Relaxed surfaces of TiNiNa2O4 (P2/m)

Miller indices refer to the conventional cell with roughly a = 5.2 Å, b = 3.0 Å, c = 5.6 Å, beta = 107.9°. A slab's termination, or an adsorbate's site, needn't be the most stable one. Unless it was free, the lattice is the bulk crystal's, which may come from another functional.

A (111) slab (20 Na, 10 Ni, 40 O and 10 Ti atoms), relaxed in r2SCAN with the first 16 atoms held:
80
Lattice="6.3539 0 0 -0.0116 11.9889 0 0 0 23.8735" pbc="T T F"
O 2.83 3.057 11.768
O 2.757 5.897 11.83
O 2.824 9.051 11.768
O 2.751 11.891 11.83
Ni 1.425 1.486 11.937
Na 4.602 1.486 11.937
Ti 1.422 4.483 11.937
Na 4.599 4.483 11.937
Ni 1.419 7.48 11.937
Na 4.596 7.48 11.937
Ti 1.416 10.477 11.937
Na 4.593 10.477 11.937
O 0.087 3.069 12.043
O 0.081 9.063 12.043
O 0.013 5.909 12.106
O 0.007 11.903 12.106
Na 1.153 1.449 7.384
O 5.511 2.826 7.367
Na 1.11 4.496 7.361
Na 1.147 7.444 7.384
O 5.505 8.821 7.367
Na 1.104 10.491 7.361
O 5.675 0.025 7.531
O 5.669 6.019 7.531
O 2.986 0.042 7.562
O 2.98 6.036 7.562
Ni 4.312 4.445 7.676
Ni 4.306 10.439 7.676
Ti 4.415 1.347 7.765
O 2.864 2.921 7.801
Ti 4.409 7.342 7.765
O 2.858 8.915 7.801
O 4.295 1.506 9.628
O 4.289 7.5 9.628
Ti 2.778 3.009 9.689
Na 6.035 2.982 9.735
O 4.199 4.398 9.674
Ni 2.856 5.961 9.747
Ti 2.773 9.003 9.689
Na 6.029 8.976 9.735
O 4.193 10.392 9.674
Ni 2.85 11.955 9.747
O 1.536 1.548 9.845
Na 6.094 5.958 9.801
O 1.531 7.542 9.845
Na 6.088 11.953 9.801
O 1.439 4.407 9.908
O 1.433 10.401 9.908
O 1.313 1.423 14.028
O 1.405 4.559 13.965
O 1.307 7.418 14.028
O 1.399 10.553 13.965
Na 3.103 3.007 14.072
Ni 6.341 3.005 14.127
Na 3.162 5.984 14.138
Na 3.098 9.002 14.072
Ni 6.336 8.999 14.127
Na 3.156 11.978 14.138
O 4.908 1.465 14.246
O 4.999 4.568 14.199
Ti 0.065 5.957 14.184
O 4.902 7.46 14.246
O 4.993 10.562 14.199
Ti 0.059 11.951 14.184
O 6.339 0.05 16.073
Ti 4.789 1.624 16.109
O 6.334 6.045 16.073
Ti 4.783 7.618 16.109
Ni 4.886 4.521 16.197
Ni 4.88 10.515 16.197
O 3.528 2.946 16.343
O 6.217 2.929 16.311
O 3.522 8.941 16.343
O 6.212 8.923 16.311
O 3.692 0.145 16.506
Na 1.697 1.522 16.489
Na 1.734 4.469 16.513
O 3.686 6.139 16.506
Na 1.691 7.516 16.489
Na 1.728 10.464 16.513
